Relaxed structures from a DFT study of Sn substituting for Al at the Σ5 (310)[001] symmetric tilt grain boundary in CsCl-type RuAl

They can include metastable forms and reference structures, such as a clean host or a free molecule. Learned potentials proposed many of the starting structures, and made any amorphous part.

A periodic cell (Al77Ru78Sn), relaxed in r2SCAN with the first 24 atoms held:
156
Lattice="8.9491 0 0 0 9.4332 0 0 0 25.0331" pbc="T T T"
Ru 1.492 8.683 0.612
Ru 4.475 8.683 0.612
Ru 7.458 8.683 0.612
Al 0 4.099 0.861
Al 2.983 4.099 0.861
Al 5.966 4.099 0.861
Ru 1.492 5.923 1.692
Ru 4.475 5.923 1.692
Ru 7.458 5.923 1.692
Al 0 0.98 1.961
Al 2.983 0.98 1.961
Al 5.966 0.98 1.961
Al 0 8.631 23.527
Al 2.983 8.631 23.527
Al 5.966 8.631 23.527
Ru 1.492 3.82 23.87
Ru 4.475 3.82 23.87
Ru 7.458 3.82 23.87
Al 0 1.786 24.472
Al 2.983 1.786 24.472
Al 5.966 1.786 24.472
Ru 0 6.539 24.729
Ru 2.983 6.539 24.729
Ru 5.966 6.539 24.729
Ru 1.492 2.956 2.534
Ru 4.475 2.956 2.534
Ru 7.458 2.956 2.534
Al 0 7.752 2.624
Al 2.983 7.751 2.624
Al 5.966 7.751 2.624
Al 0 4.805 3.613
Al 2.983 4.805 3.614
Al 5.966 4.805 3.613
Ru 1.492 0.1 3.679
Ru 4.475 0.1 3.678
Ru 7.458 0.1 3.679
Al 0.001 2.029 4.527
Al 2.983 2.029 4.527
Al 5.967 2.029 4.527
Ru 1.491 6.714 4.473
Ru 4.475 6.714 4.473
Ru 7.458 6.714 4.473
Ru 1.492 3.867 5.474
Ru 4.475 3.867 5.474
Ru 7.459 3.867 5.474
Al 0.001 8.547 5.534
Al 2.985 8.548 5.532
Al 5.965 8.548 5.532
Al 2.984 5.791 6.349
Al 5.967 5.791 6.349
Ru 1.492 1.035 6.414
Ru 4.476 1.036 6.412
Ru 7.46 1.035 6.414
Al 0.001 5.791 6.351
Al 0.002 2.878 7.373
Al 2.984 2.877 7.371
Al 5.968 2.876 7.371
Ru 1.497 7.62 7.386
Ru 4.476 7.618 7.391
Ru 7.454 7.62 7.386
Ru 1.497 4.811 8.211
Ru 4.477 4.815 8.208
Ru 7.456 4.811 8.211
Al 0.002 0.111 8.282
Al 2.988 0.114 8.279
Al 5.965 0.114 8.279
Al 0.002 6.593 9.232
Ru 1.491 1.971 9.338
Ru 4.477 1.974 9.333
Ru 7.463 1.971 9.338
Al 2.988 6.595 9.272
Al 5.965 6.595 9.272
Al 0.002 3.933 9.976
Al 2.994 3.927 9.975
Al 5.96 3.927 9.975
Ru 1.503 8.482 10.149
Ru 7.451 8.482 10.149
Ru 4.477 8.484 10.158
Al 0.003 0.795 11.03
Al 2.991 0.812 11.012
Al 5.964 0.812 11.012
Ru 1.509 5.564 11.315
Ru 4.476 5.598 11.314
Ru 7.444 5.564 11.315
Al 0.002 7.511 11.767
Al 2.992 7.629 11.913
Al 5.961 7.629 11.913
Ru 0 2.936 12.195
Ru 3.009 2.934 12.199
Ru 5.942 2.934 12.199
Ru 4.478 0.775 13.145
Ru 1.527 0.871 13.141
Ru 7.428 0.872 13.141
Al 0.002 5.363 13.387
Al 2.994 5.383 13.388
Al 5.959 5.383 13.388
Ru 1.504 3.549 14.203
Ru 4.476 3.54 14.212
Ru 7.448 3.549 14.203
Sn 0.002 8.416 14.287
Al 3.024 8.45 14.476
Al 5.93 8.45 14.476
Ru 1.518 6.452 15.141
Ru 4.477 6.47 15.126
Ru 7.437 6.452 15.142
Al 2.993 1.711 15.17
Al 5.96 1.711 15.17
Al 0.002 1.75 15.184
Al 0.002 4.611 16.164
Al 2.993 4.608 16.167
Al 5.96 4.608 16.167
Ru 1.5 9.341 16.204
Ru 4.477 9.342 16.222
Ru 7.453 9.341 16.204
Ru 1.498 2.719 17.029
Ru 4.477 2.718 17.029
Ru 7.455 2.719 17.029
Al 0.002 7.41 17.107
Al 2.986 7.417 17.089
Al 5.966 7.417 17.089
Ru 1.496 5.558 18.034
Ru 4.476 5.563 18.035
Ru 7.457 5.558 18.034
Al 0.002 0.877 18.071
Al 2.983 0.878 18.079
Al 5.969 0.878 18.079
Al 0.001 3.639 18.905
Al 2.986 3.639 18.909
Al 5.966 3.639 18.909
Ru 1.494 8.396 18.967
Ru 4.476 8.394 18.969
Ru 7.457 8.396 18.966
Ru 1.491 1.809 19.936
Ru 4.475 1.808 19.938
Ru 7.46 1.809 19.936
Al 0.001 6.544 19.924
Al 2.983 6.544 19.925
Al 5.968 6.544 19.925
Ru 1.492 4.607 20.773
Ru 4.475 4.608 20.773
Ru 7.458 4.607 20.773
Al 0.001 9.321 20.828
Al 2.983 9.322 20.83
Al 5.967 9.322 20.83
Al 0.001 2.825 21.824
Al 2.983 2.825 21.823
Al 5.967 2.825 21.823
Ru 1.492 7.449 21.877
Ru 4.475 7.448 21.879
Ru 7.458 7.449 21.877
Al 0.001 5.487 22.538
Al 2.983 5.487 22.538
Al 5.967 5.487 22.538
Ru 1.492 0.953 22.705
Ru 4.475 0.953 22.705
Ru 7.458 0.953 22.705

A periodic cell (Al77Ru78Sn), relaxed in r2SCAN with the first 24 atoms held:
156
Lattice="8.9491 0 0 0 9.4332 0 0 0 25.0331" pbc="T T T"
Ru 1.492 8.683 0.612
Ru 4.475 8.683 0.612
Ru 7.458 8.683 0.612
Al 0 4.099 0.861
Al 2.983 4.099 0.861
Al 5.966 4.099 0.861
Ru 1.492 5.923 1.692
Ru 4.475 5.923 1.692
Ru 7.458 5.923 1.692
Al 0 0.98 1.961
Al 2.983 0.98 1.961
Al 5.966 0.98 1.961
Al 0 8.631 23.527
Al 2.983 8.631 23.527
Al 5.966 8.631 23.527
Ru 1.492 3.82 23.87
Ru 4.475 3.82 23.87
Ru 7.458 3.82 23.87
Al 0 1.786 24.472
Al 2.983 1.786 24.472
Al 5.966 1.786 24.472
Ru 0 6.539 24.729
Ru 2.983 6.539 24.729
Ru 5.966 6.539 24.729
Ru 1.492 2.959 2.536
Ru 4.475 2.959 2.536
Ru 7.458 2.959 2.536
Al 0 7.751 2.627
Al 2.983 7.752 2.627
Al 5.966 7.752 2.627
Al 0 4.809 3.616
Al 2.983 4.809 3.615
Al 5.967 4.809 3.615
Ru 1.491 0.102 3.68
Ru 4.475 0.102 3.679
Ru 7.458 0.102 3.68
Al 0.001 2.034 4.528
Al 2.984 2.034 4.528
Al 5.967 2.034 4.528
Ru 1.492 6.717 4.479
Ru 4.475 6.717 4.478
Ru 7.457 6.717 4.479
Ru 1.492 3.874 5.478
Ru 4.475 3.874 5.477
Ru 7.458 3.874 5.478
Al 0.001 8.552 5.538
Al 2.985 8.553 5.537
Al 5.965 8.552 5.537
Ru 1.493 1.044 6.414
Ru 4.476 1.043 6.414
Ru 7.459 1.044 6.413
Al 0.001 5.796 6.36
Al 2.984 5.793 6.359
Al 5.967 5.793 6.359
Al 0.002 2.891 7.373
Al 2.989 2.892 7.373
Al 5.964 2.892 7.373
Ru 1.497 7.627 7.393
Ru 4.476 7.622 7.395
Ru 7.455 7.627 7.393
Ru 1.495 4.821 8.226
Ru 4.477 4.824 8.23
Ru 7.459 4.821 8.226
Al 0.002 0.115 8.279
Al 2.985 0.12 8.278
Al 5.968 0.12 8.278
Ru 1.501 1.987 9.323
Ru 4.477 1.983 9.336
Ru 7.454 1.987 9.323
Al 0.002 6.606 9.257
Al 2.984 6.602 9.28
Al 5.968 6.602 9.28
Al 0.002 3.94 9.997
Al 2.984 3.937 9.998
Al 5.97 3.937 9.999
Ru 4.477 8.491 10.147
Ru 1.504 8.487 10.158
Ru 7.45 8.487 10.157
Al 2.984 0.811 11.005
Al 5.971 0.811 11.005
Al 0.003 0.857 10.964
Ru 1.503 5.595 11.333
Ru 4.477 5.591 11.336
Ru 7.451 5.595 11.333
Al 3.045 7.641 11.93
Al 5.909 7.641 11.93
Sn 0.002 7.718 12.13
Ru 0 2.912 12.21
Ru 2.967 2.902 12.209
Ru 5.982 2.902 12.209
Ru 4.478 0.728 13.128
Ru 1.489 0.766 13.149
Ru 7.466 0.766 13.149
Al 0.002 5.271 13.407
Al 2.974 5.345 13.386
Al 5.979 5.344 13.386
Ru 1.502 3.496 14.234
Ru 4.476 3.513 14.203
Ru 7.449 3.496 14.234
Al 2.978 8.441 14.481
Al 5.975 8.441 14.481
Al 0.002 8.471 14.609
Ru 1.487 6.465 15.099
Ru 4.477 6.471 15.074
Ru 7.466 6.465 15.098
Al 0.002 1.685 15.179
Al 3 1.677 15.157
Al 5.953 1.677 15.157
Al 2.989 4.618 16.149
Al 5.964 4.618 16.149
Al 0.002 4.609 16.163
Ru 1.514 9.336 16.239
Ru 4.477 9.319 16.21
Ru 7.44 9.336 16.239
Ru 1.499 2.709 17.021
Ru 4.477 2.714 17.014
Ru 7.454 2.709 17.021
Al 0.002 7.397 17.097
Al 2.99 7.393 17.073
Al 5.963 7.393 17.072
Ru 1.496 5.552 18.024
Ru 4.476 5.553 18.02
Ru 7.457 5.552 18.024
Al 0.002 0.88 18.086
Al 2.998 0.88 18.087
Al 5.954 0.88 18.087
Al 0.001 3.632 18.899
Al 2.986 3.634 18.901
Al 5.965 3.634 18.901
Ru 1.496 8.389 18.963
Ru 4.475 8.385 18.961
Ru 7.455 8.389 18.963
Ru 1.493 1.806 19.939
Ru 4.475 1.809 19.942
Ru 7.457 1.806 19.939
Al 0.001 6.541 19.919
Al 2.985 6.539 19.919
Al 5.966 6.539 19.919
Ru 1.492 4.605 20.767
Ru 4.475 4.606 20.768
Ru 7.458 4.605 20.767
Al 0.001 9.316 20.826
Al 2.985 9.316 20.827
Al 5.965 9.316 20.827
Al 0 2.825 21.823
Al 2.983 2.826 21.825
Al 5.967 2.826 21.825
Ru 1.492 7.446 21.876
Ru 4.475 7.446 21.876
Ru 7.458 7.446 21.876
Al 0 5.485 22.536
Al 2.983 5.486 22.536
Al 5.967 5.486 22.536
Ru 1.492 0.952 22.704
Ru 4.475 0.952 22.704
Ru 7.458 0.952 22.704

A periodic cell (Al77Ru78Sn), relaxed in r2SCAN with the first 24 atoms held:
156
Lattice="8.9491 0 0 0 9.4332 0 0 0 25.0331" pbc="T T T"
Ru 1.492 8.683 0.612
Ru 4.475 8.683 0.612
Ru 7.458 8.683 0.612
Al 0 4.099 0.861
Al 2.983 4.099 0.861
Al 5.966 4.099 0.861
Ru 1.492 5.923 1.692
Ru 4.475 5.923 1.692
Ru 7.458 5.923 1.692
Al 0 0.98 1.961
Al 2.983 0.98 1.961
Al 5.966 0.98 1.961
Al 0 8.631 23.527
Al 2.983 8.631 23.527
Al 5.966 8.631 23.527
Ru 1.492 3.82 23.87
Ru 4.475 3.82 23.87
Ru 7.458 3.82 23.87
Al 0 1.786 24.472
Al 2.983 1.786 24.472
Al 5.966 1.786 24.472
Ru 0 6.539 24.729
Ru 2.983 6.539 24.729
Ru 5.966 6.539 24.729
Ru 1.492 2.961 2.537
Ru 4.475 2.961 2.537
Ru 7.458 2.961 2.537
Al 0 7.754 2.625
Al 2.983 7.754 2.625
Al 5.966 7.754 2.625
Al 0 4.813 3.615
Al 2.984 4.813 3.615
Al 5.966 4.813 3.615
Ru 1.492 0.106 3.681
Ru 4.475 0.107 3.681
Ru 7.457 0.106 3.681
Al 0.001 2.04 4.528
Al 2.984 2.04 4.528
Al 5.967 2.04 4.528
Ru 1.491 6.724 4.476
Ru 4.475 6.724 4.476
Ru 7.458 6.725 4.476
Ru 1.492 3.883 5.478
Ru 4.475 3.883 5.478
Ru 7.458 3.883 5.478
Al 0.001 8.562 5.538
Al 2.983 8.561 5.539
Al 5.967 8.561 5.539
Ru 1.494 1.054 6.415
Ru 4.476 1.054 6.416
Ru 7.458 1.054 6.415
Al 0.001 5.808 6.355
Al 2.985 5.808 6.355
Al 5.967 5.808 6.355
Al 0.002 2.905 7.373
Al 2.985 2.906 7.374
Al 5.967 2.906 7.374
Ru 1.493 7.638 7.396
Ru 4.476 7.638 7.396
Ru 7.459 7.638 7.396
Ru 1.493 4.844 8.221
Ru 4.477 4.844 8.223
Ru 7.46 4.844 8.221
Al 0.002 0.133 8.281
Al 2.986 0.132 8.282
Al 5.967 0.132 8.282
Ru 1.493 2.006 9.325
Ru 4.477 2.011 9.336
Ru 7.461 2.005 9.325
Al 0.002 6.628 9.288
Al 2.981 6.626 9.285
Al 5.972 6.626 9.285
Al 0.002 3.966 9.985
Al 2.982 3.967 9.992
Al 5.972 3.967 9.992
Ru 1.494 8.507 10.155
Ru 4.477 8.496 10.159
Ru 7.46 8.507 10.155
Al 0.003 0.839 10.989
Al 2.994 0.831 10.981
Al 5.961 0.831 10.981
Ru 1.491 5.628 11.336
Ru 4.476 5.636 11.319
Ru 7.462 5.628 11.337
Al 0.003 7.699 11.934
Al 2.969 7.699 11.94
Al 5.985 7.699 11.939
Ru 0 2.94 12.166
Ru 3.035 2.92 12.187
Ru 5.915 2.921 12.187
Ru 1.528 0.6 13.065
Ru 7.427 0.601 13.065
Ru 4.477 0.756 13.118
Al 0.002 5.378 13.38
Al 3.015 5.391 13.369
Al 5.937 5.392 13.369
Ru 4.476 3.52 14.216
Ru 1.539 3.564 14.168
Ru 7.412 3.564 14.168
Al 0.002 8.339 14.486
Al 3 8.407 14.482
Al 5.953 8.408 14.481
Sn 0.002 1.664 15.059
Al 3.014 1.67 15.142
Al 5.938 1.67 15.142
Ru 1.506 6.434 15.114
Ru 4.476 6.449 15.12
Ru 7.447 6.434 15.114
Al 0.002 4.616 16.162
Al 2.992 4.593 16.16
Al 5.96 4.593 16.161
Ru 1.509 9.28 16.215
Ru 4.477 9.308 16.21
Ru 7.444 9.28 16.215
Ru 1.507 2.703 17.021
Ru 4.476 2.693 17.022
Ru 7.445 2.703 17.021
Al 0.001 7.375 17.087
Al 2.99 7.38 17.087
Al 5.962 7.38 17.087
Ru 1.496 5.537 18.032
Ru 4.476 5.538 18.032
Ru 7.456 5.537 18.032
Al 0.001 0.852 18.091
Al 2.985 0.859 18.074
Al 5.967 0.859 18.074
Al 0.001 3.618 18.899
Al 2.987 3.62 18.906
Al 5.963 3.62 18.905
Ru 1.495 8.373 18.966
Ru 4.475 8.376 18.966
Ru 7.456 8.373 18.966
Ru 1.494 1.795 19.933
Ru 4.475 1.793 19.934
Ru 7.456 1.795 19.933
Al 0.001 6.53 19.922
Al 2.984 6.529 19.924
Al 5.966 6.529 19.924
Ru 1.491 4.597 20.771
Ru 4.475 4.596 20.773
Ru 7.458 4.597 20.771
Al 0 9.309 20.826
Al 2.983 9.309 20.828
Al 5.967 9.309 20.828
Al 0 2.817 21.82
Al 2.983 2.818 21.821
Al 5.967 2.818 21.821
Ru 1.492 7.441 21.879
Ru 4.475 7.441 21.879
Ru 7.458 7.441 21.879
Al 0 5.481 22.537
Al 2.982 5.481 22.538
Al 5.967 5.481 22.538
Ru 1.492 0.95 22.703
Ru 4.475 0.949 22.704
Ru 7.458 0.95 22.703

A periodic cell (Al77Ru78Sn), relaxed in r2SCAN with the first 24 atoms held:
156
Lattice="8.9491 0 0 0 9.4332 0 0 0 25.0331" pbc="T T T"
Ru 1.492 8.683 0.612
Ru 4.475 8.683 0.612
Ru 7.458 8.683 0.612
Al 0 4.099 0.861
Al 2.983 4.099 0.861
Al 5.966 4.099 0.861
Ru 1.492 5.923 1.692
Ru 4.475 5.923 1.692
Ru 7.458 5.923 1.692
Al 0 0.98 1.961
Al 2.983 0.98 1.961
Al 5.966 0.98 1.961
Al 0 8.631 23.527
Al 2.983 8.631 23.527
Al 5.966 8.631 23.527
Ru 1.492 3.82 23.87
Ru 4.475 3.82 23.87
Ru 7.458 3.82 23.87
Al 0 1.786 24.472
Al 2.983 1.786 24.472
Al 5.966 1.786 24.472
Ru 0 6.539 24.729
Ru 2.983 6.539 24.729
Ru 5.966 6.539 24.729
Ru 1.492 2.96 2.532
Ru 4.475 2.961 2.533
Ru 7.458 2.96 2.532
Al 0 7.755 2.622
Al 2.983 7.755 2.622
Al 5.966 7.755 2.622
Al 0 4.813 3.611
Al 2.984 4.814 3.611
Al 5.966 4.814 3.611
Ru 1.492 0.107 3.677
Ru 4.475 0.107 3.676
Ru 7.458 0.107 3.676
Al 0.001 2.041 4.523
Al 2.984 2.042 4.522
Al 5.967 2.042 4.522
Ru 1.491 6.724 4.472
Ru 4.475 6.725 4.472
Ru 7.458 6.724 4.472
Ru 1.492 3.883 5.471
Ru 4.475 3.884 5.473
Ru 7.458 3.883 5.471
Al 0.001 8.564 5.529
Al 2.984 8.564 5.529
Al 5.966 8.564 5.529
Ru 1.494 1.058 6.407
Ru 4.476 1.058 6.406
Ru 7.459 1.058 6.407
Al 0.001 5.807 6.352
Al 2.984 5.808 6.351
Al 5.967 5.808 6.351
Al 0.002 2.909 7.369
Al 2.985 2.906 7.368
Al 5.968 2.906 7.368
Ru 1.494 7.645 7.38
Ru 4.476 7.643 7.382
Ru 7.458 7.645 7.38
Ru 1.497 4.84 8.21
Ru 4.477 4.836 8.213
Ru 7.457 4.84 8.21
Al 0.002 0.142 8.268
Al 2.99 0.141 8.27
Al 5.963 0.141 8.27
Ru 1.497 2.012 9.322
Ru 4.478 2.007 9.329
Ru 7.458 2.012 9.322
Al 0.002 6.633 9.252
Al 2.998 6.632 9.256
Al 5.955 6.632 9.256
Al 0.003 3.961 9.996
Al 2.991 3.961 9.996
Al 5.963 3.961 9.997
Ru 1.505 8.52 10.128
Ru 7.449 8.52 10.128
Ru 4.477 8.515 10.152
Al 0.003 0.838 10.962
Al 2.986 0.836 10.992
Al 5.97 0.836 10.992
Ru 1.522 5.675 11.228
Ru 7.431 5.675 11.228
Ru 4.477 5.636 11.324
Al 2.988 7.69 11.923
Al 5.966 7.69 11.922
Al 0.002 7.775 11.883
Ru 0 2.872 12.212
Ru 2.983 2.911 12.214
Ru 5.965 2.911 12.214
Ru 1.493 0.715 13.118
Ru 4.478 0.734 13.12
Ru 7.462 0.714 13.117
Sn 0.003 5.436 13.334
Al 2.988 5.367 13.378
Al 5.965 5.367 13.378
Ru 1.511 3.475 14.248
Ru 4.476 3.504 14.219
Ru 7.441 3.476 14.247
Al 0.002 8.405 14.493
Al 2.984 8.407 14.481
Al 5.969 8.406 14.481
Ru 4.477 6.445 15.123
Al 0.002 1.651 15.156
Al 2.995 1.65 15.152
Al 5.958 1.651 15.152
Ru 1.517 6.449 15.202
Ru 7.436 6.449 15.202
Al 0.002 4.574 16.213
Al 2.994 4.582 16.174
Al 5.959 4.582 16.174
Ru 1.497 9.305 16.213
Ru 4.477 9.307 16.205
Ru 7.457 9.305 16.213
Ru 1.499 2.679 17.027
Ru 4.476 2.684 17.023
Ru 7.454 2.679 17.027
Al 0.002 7.395 17.116
Al 3 7.396 17.109
Al 5.953 7.396 17.109
Ru 4.476 5.532 18.041
Al 2.988 0.85 18.079
Al 5.964 0.85 18.079
Al 0.002 0.851 18.079
Ru 1.499 5.535 18.053
Ru 7.454 5.535 18.053
Al 0.001 3.612 18.908
Al 2.986 3.612 18.908
Al 5.965 3.612 18.908
Ru 1.494 8.377 18.977
Ru 4.476 8.377 18.979
Ru 7.457 8.377 18.977
Ru 1.492 1.791 19.939
Ru 4.475 1.791 19.939
Ru 7.458 1.791 19.939
Al 0.001 6.53 19.932
Al 2.986 6.53 19.933
Al 5.964 6.53 19.933
Ru 1.492 4.593 20.776
Ru 4.475 4.594 20.775
Ru 7.458 4.593 20.776
Al 0.001 9.308 20.833
Al 2.984 9.309 20.835
Al 5.967 9.309 20.835
Al 0 2.816 21.824
Al 2.984 2.816 21.823
Al 5.966 2.816 21.824
Ru 1.492 7.438 21.884
Ru 4.475 7.439 21.886
Ru 7.458 7.438 21.884
Al 0 5.478 22.54
Al 2.983 5.479 22.54
Al 5.966 5.479 22.54
Ru 1.492 0.949 22.707
Ru 4.475 0.949 22.708
Ru 7.458 0.949 22.707

A periodic cell (Al77Ru78Sn), relaxed in r2SCAN with the first 24 atoms held:
156
Lattice="8.9491 0 0 0 9.4332 0 0 0 25.0331" pbc="T T T"
Ru 1.492 8.683 0.612
Ru 4.475 8.683 0.612
Ru 7.458 8.683 0.612
Al 0 4.099 0.861
Al 2.983 4.099 0.861
Al 5.966 4.099 0.861
Ru 1.492 5.923 1.692
Ru 4.475 5.923 1.692
Ru 7.458 5.923 1.692
Al 0 0.98 1.961
Al 2.983 0.98 1.961
Al 5.966 0.98 1.961
Al 0 8.631 23.527
Al 2.983 8.631 23.527
Al 5.966 8.631 23.527
Ru 1.492 3.82 23.87
Ru 4.475 3.82 23.87
Ru 7.458 3.82 23.87
Al 0 1.786 24.472
Al 2.983 1.786 24.472
Al 5.966 1.786 24.472
Ru 0 6.539 24.729
Ru 2.983 6.539 24.729
Ru 5.966 6.539 24.729
Ru 1.492 2.959 2.538
Ru 4.475 2.959 2.537
Ru 7.458 2.959 2.538
Al 0 7.753 2.625
Al 2.983 7.753 2.625
Al 5.967 7.753 2.625
Al 0.001 4.811 3.615
Al 2.984 4.812 3.613
Al 5.966 4.812 3.613
Ru 1.491 0.103 3.68
Ru 4.475 0.105 3.679
Ru 7.458 0.103 3.68
Al 0.001 2.035 4.531
Al 2.983 2.035 4.528
Al 5.968 2.035 4.528
Ru 1.491 6.722 4.477
Ru 4.475 6.721 4.474
Ru 7.459 6.722 4.477
Ru 1.496 3.881 5.475
Ru 4.476 3.877 5.474
Ru 7.455 3.881 5.475
Al 0.001 8.557 5.539
Al 2.988 8.556 5.535
Al 5.963 8.556 5.535
Ru 1.497 1.043 6.415
Ru 4.476 1.048 6.416
Ru 7.455 1.043 6.415
Al 0.001 5.801 6.358
Al 2.99 5.801 6.351
Al 5.962 5.801 6.351
Al 0.002 2.893 7.343
Al 2.993 2.901 7.372
Al 5.96 2.901 7.372
Ru 1.501 7.63 7.39
Ru 4.476 7.627 7.398
Ru 7.451 7.63 7.39
Ru 1.512 4.845 8.221
Ru 4.477 4.842 8.229
Ru 7.442 4.844 8.221
Al 0.002 0.108 8.281
Al 2.997 0.109 8.283
Al 5.957 0.109 8.283
Ru 1.52 1.963 9.306
Ru 4.478 1.991 9.336
Ru 7.434 1.963 9.305
Al 2.99 6.63 9.298
Al 5.963 6.63 9.298
Al 0.002 6.676 9.261
Al 3.023 3.96 10.021
Al 5.931 3.96 10.021
Sn 0.003 3.939 10.125
Ru 1.502 8.504 10.177
Ru 4.477 8.501 10.179
Ru 7.453 8.504 10.177
Al 0.003 0.814 10.988
Al 2.992 0.828 11.006
Al 5.964 0.828 11.006
Ru 4.477 5.646 11.353
Ru 1.527 5.702 11.386
Ru 7.427 5.702 11.387
Al 0.002 7.702 11.966
Al 3.001 7.707 11.977
Al 5.954 7.707 11.977
Ru 2.974 2.899 12.233
Ru 5.975 2.898 12.233
Ru 0 2.801 12.375
Ru 1.501 0.7 13.143
Ru 4.478 0.708 13.135
Ru 7.454 0.7 13.142
Al 0.002 5.344 13.393
Al 2.999 5.339 13.395
Al 5.954 5.339 13.395
Ru 4.476 3.494 14.238
Ru 1.51 3.502 14.266
Ru 7.44 3.502 14.266
Al 0.002 8.416 14.504
Al 2.992 8.418 14.508
Al 5.961 8.418 14.508
Ru 1.497 6.445 15.092
Ru 7.456 6.446 15.091
Ru 4.476 6.451 15.103
Al 0.001 1.658 15.176
Al 2.996 1.655 15.169
Al 5.957 1.655 15.169
Al 0.001 4.612 16.173
Al 2.995 4.608 16.175
Al 5.957 4.608 16.175
Ru 1.494 9.312 16.218
Ru 4.477 9.309 16.227
Ru 7.459 9.312 16.218
Ru 1.495 2.7 17.021
Ru 4.476 2.696 17.027
Ru 7.458 2.7 17.021
Al 0.002 7.385 17.077
Al 2.982 7.386 17.083
Al 5.97 7.386 17.083
Ru 1.493 5.546 18.029
Ru 4.476 5.548 18.035
Ru 7.459 5.546 18.029
Al 0.001 0.866 18.079
Al 2.982 0.866 18.082
Al 5.97 0.866 18.082
Al 0.001 3.625 18.902
Al 2.983 3.624 18.904
Al 5.968 3.624 18.904
Ru 1.491 8.381 18.962
Ru 4.475 8.38 18.964
Ru 7.46 8.381 18.962
Ru 1.491 1.799 19.938
Ru 4.475 1.798 19.939
Ru 7.459 1.799 19.938
Al 0.001 6.535 19.922
Al 2.982 6.536 19.924
Al 5.968 6.536 19.924
Ru 1.492 4.601 20.77
Ru 4.475 4.601 20.77
Ru 7.458 4.601 20.77
Al 0 9.311 20.827
Al 2.983 9.311 20.826
Al 5.967 9.311 20.827
Al 0 2.822 21.823
Al 2.983 2.822 21.823
Al 5.967 2.822 21.823
Ru 1.492 7.443 21.879
Ru 4.475 7.443 21.879
Ru 7.458 7.443 21.879
Al 0 5.483 22.537
Al 2.983 5.483 22.537
Al 5.966 5.483 22.537
Ru 1.492 0.95 22.704
Ru 4.475 0.95 22.704
Ru 7.458 0.95 22.704
